Relaxed structures from a DFT study of these cases:
- an O vacancy with added 2 F near the interface of amorphous HfO2 on amorphous InGaZn4O7
- an O vacancy near the interface of amorphous HfO2 on amorphous InGaZn4O7

They can include metastable forms and reference structures, such as a clean host or a free molecule. Learned potentials proposed many of the starting structures, and made any amorphous part.

A periodic cell (Ga11Hf40In11O157Zn44), relaxed in r2SCAN:
263
Lattice="11 0 0 0 11 0 0 0 26.5684" pbc="T T T"
O 4.369 8.643 0.087
O 10.944 7.113 0.525
O 2.944 6.474 0.632
In 1.417 2.519 0.857
O 6.751 8.965 0.879
O 9.7 9.476 0.87
Zn 0.125 10.779 1.031
Zn 7.285 7.094 1.061
O 6.144 5.52 1.317
Zn 5.867 1.817 1.422
Zn 2.826 8.371 1.361
O 1.283 4.488 1.483
O 1.835 9.964 1.465
In 7.969 10.507 1.545
O 5.162 10.999 1.46
Zn 4.371 5.95 1.929
O 10.812 1.555 2.013
Zn 3.314 0.076 2.071
Zn 10.153 7.889 2.152
O 7.735 1.427 2.303
Zn 5.493 9.192 2.445
O 2.571 1.833 2.481
O 5.328 3.221 2.62
O 8.862 4.088 2.628
Zn 6.872 4.33 2.699
O 8.406 7.191 2.716
Ga 9.25 2.324 2.763
O 4.233 7.794 2.768
Zn 1.425 5.16 3.25
O 7.049 9.937 3.548
O 3.402 5.431 3.627
O 0.073 6.504 3.634
Zn 0.923 1.783 3.729
In 3.664 3.178 3.77
O 10.217 9.161 3.926
O 4.031 10.48 3.882
In 9.012 5.633 4.084
Zn 8.13 8.539 4.276
Zn 5.795 0.234 4.365
O 1.645 3.49 4.433
Ga 3.681 7.122 4.448
O 9.893 1.811 4.496
O 7.066 4.748 4.63
O 2.192 8.321 4.642
Ga 0.382 7.941 4.754
Zn 10.033 10.887 4.774
O 1.3 0.319 5.122
O 4.898 1.964 5.068
Ga 2.748 10.054 5.071
Zn 6.264 3.256 5.488
O 8.214 7.12 5.553
O 5.025 7.345 5.648
O 9.976 4.857 5.838
Zn 0.947 4.506 5.973
Zn 9.486 2.968 6.104
Zn 6.469 6.048 6.06
O 6.105 10.837 6.337
O 9.032 10.487 6.364
O 2.195 5.865 6.481
O 10.984 7.851 6.53
Zn 5.442 8.98 6.601
Ga 1.171 1.262 6.742
O 3.51 9.876 6.748
Zn 4.56 1.072 6.786
O 7.739 2.325 6.766
O 5.347 4.406 6.885
O 0.323 2.847 7.005
Ga 7.682 0.451 7.101
In 9.357 6.48 7.239
Zn 3.714 5.218 7.472
Zn 10.197 9.417 7.507
O 2.781 1.247 7.646
Zn 1.433 7.103 7.733
O 0.425 10.939 7.821
O 7.584 5.46 7.856
O 6.435 8.329 8.123
O 5.26 1.935 8.442
In 6.67 3.506 8.385
Ga 2.658 10.297 8.402
O 10.897 5.692 8.638
O 9.43 8.09 8.719
Zn 0.669 3.874 8.803
O 4.249 6.526 8.932
O 1.912 8.567 8.865
O 7.646 0.125 8.974
O 2.623 4.204 8.959
Zn 3.439 2.463 9.108
Zn 4.673 8.371 9.204
In 6.489 6.237 9.431
Zn 5.724 0.415 9.544
Ga 0.249 0.695 9.54
O 4.256 10.196 9.49
In 7.829 9.045 9.639
O 0.039 2.419 9.879
O 1.913 0.042 10
O 7.97 3.229 9.987
O 5.493 4.459 10.249
Ga 10.167 6.152 10.289
O 10.254 10.427 10.396
Zn 8.011 1.431 10.571
In 3.529 5.367 10.563
O 6.095 7.898 10.56
In 0.848 9.041 10.63
O 8.334 6.268 10.755
O 3.642 2.095 11.019
O 6.208 1.032 11.337
O 0.18 7.255 11.318
Zn 5.468 2.892 11.536
Zn 8.414 4.387 11.469
O 10.425 4.66 11.496
In 3.462 0.018 11.552
O 8.104 9.242 11.683
Zn 10.658 2.734 11.761
O 2.238 4.716 12.104
Zn 9.387 10.583 12.144
O 9.053 1.567 12.247
O 3.952 6.74 12.2
Ga 5.447 7.857 12.245
Zn 2.45 2.792 12.336
O 1.861 9.787 12.326
O 4.704 9.506 12.363
Zn 8.391 7.499 12.476
Zn 0.567 5.751 12.8
O 0.876 1.835 12.997
Zn 2.943 8.309 13.011
Zn 6.104 10.912 13.037
O 5.122 3.944 13.211
O 8.205 4.172 13.413
O 6.602 7.08 13.406
O 4.076 0.72 13.533
Zn 3.49 5.155 13.626
Ga 8.306 2.358 13.837
O 9.576 6.769 13.825
O 10.149 9.974 13.812
Zn 0.975 10.9 13.83
Zn 6.49 5.106 13.861
O 1.534 7.225 13.851
O 6.609 1.721 14.02
O 2.909 3.073 14.312
Zn 10.859 8.187 14.258
O 6.933 9.713 14.361
O 10.886 4.341 14.589
Hf 4.811 2.294 14.734
O 4.286 8.281 14.844
Hf 1.058 2.752 14.971
Zn 3.989 10.312 14.987
O 2.09 9.718 15.105
O 9.334 1.576 15.152
Hf 9.259 5.334 15.268
Hf 8.636 10.38 15.292
O 3.063 5.687 15.447
O 7.193 5.926 15.547
Hf 6.378 7.892 15.479
O 0.938 0.917 15.636
Hf 2.46 7.602 15.74
O 5.063 3.818 16.092
O 8.331 8.4 16.057
O 4.692 0.811 16.18
O 8.185 3.811 16.162
O 0.523 7.881 16.203
O 10.16 10.013 16.534
O 7.539 0.507 16.564
O 1.794 3.333 16.79
Hf 1.206 10.344 16.945
O 5.359 6.655 17.013
O 5.768 9.184 16.982
O 9.714 6.071 17.099
Hf 8.729 2.128 17.178
Hf 3.357 4.616 17.15
Hf 6.58 4.779 17.336
Hf 9.908 8.101 17.39
O 2.785 8.869 17.401
Hf 5.854 0.134 17.706
O 1.924 0.75 18.125
O 10.221 3.561 18.052
O 2.881 6.304 18.165
Hf 4.464 8.021 18.217
O 10.151 1.058 18.255
O 7.245 2.924 18.301
Hf 0.883 2.354 18.508
O 4.883 4.354 18.534
O 0.154 9.44 18.655
O 7.647 5.872 18.756
O 8.619 8.721 18.882
O 7.488 0.349 19.028
O 4.798 9.924 19.035
O 5.09 1.546 19.239
O 2.318 3.854 19.183
Hf 9.533 5.145 19.171
O 0.284 6.886 19.35
Hf 9.342 10.635 19.559
O 5.591 7.418 19.828
Hf 4.184 3.276 20.092
Hf 1.817 5.716 20.061
Hf 7.203 2.033 20.312
Hf 7.62 7.681 20.267
Hf 1.035 8.789 20.327
O 8.632 3.679 20.378
O 0.623 2.035 20.512
Hf 4.343 0.017 20.592
O 2.749 7.593 20.565
O 2.382 10.327 20.555
O 10.937 4.694 20.713
O 8.986 1.163 20.834
O 8.979 6.437 20.917
O 10.873 10.376 21.047
O 5.887 3.457 21.113
O 3.307 1.711 21.195
O 3.558 5.046 21.177
O 8.345 9.538 21.28
O 6.159 0.552 21.443
Hf 10.007 2.775 21.558
Hf 4.661 7.402 21.663
Hf 1.56 0.734 21.828
O 4.692 9.468 21.904
O 10.946 8.026 22.041
O 6.691 7.993 22.129
O 1.387 5.977 22.288
Hf 10.208 5.92 22.449
O 7.837 2.559 22.659
O 5.706 5.909 22.656
Hf 6.6 10.044 22.687
Hf 9.871 9.891 22.828
O 10.821 1.18 22.935
O 1.718 3.295 22.964
Hf 6.528 4.093 22.97
O 1.63 9.755 23.014
Hf 2.944 4.715 23.122
O 10.287 3.973 23.194
O 8.248 5.502 23.41
O 3.533 7.309 23.351
Hf 1.508 7.744 23.452
O 8.269 10.907 23.546
O 4.603 3.509 23.633
O 2.326 1.03 23.788
O 8.816 8.28 23.763
Hf 7.091 7.092 24.075
O 5.7 0.622 24.236
O 10.934 6.731 24.449
Hf 0.527 2.486 24.48
O 6.049 8.906 24.474
Hf 7.742 1.526 24.634
O 10.757 9.683 24.727
O 2.438 5.687 24.846
Hf 4.031 1.915 24.851
Zn 9.122 4.161 24.885
O 7.168 3.596 24.966
Hf 1.818 10.45 25.003
O 9.528 2.115 25.091
O 5.586 6.138 25.26
O 2.112 8.423 25.285
Hf 3.891 7.173 25.446
O 2.368 2.927 25.61
Hf 9.832 8.099 25.62
O 10.958 4.116 25.742
O 3.637 0.051 25.758
O 8.174 6.994 25.887
O 0.784 0.891 26.049
Hf 5.547 10.21 26.016
Zn 5.892 4.412 26.245
O 7.291 0.384 26.284
O 5.087 2.626 26.38
Hf 1.083 5.635 26.397
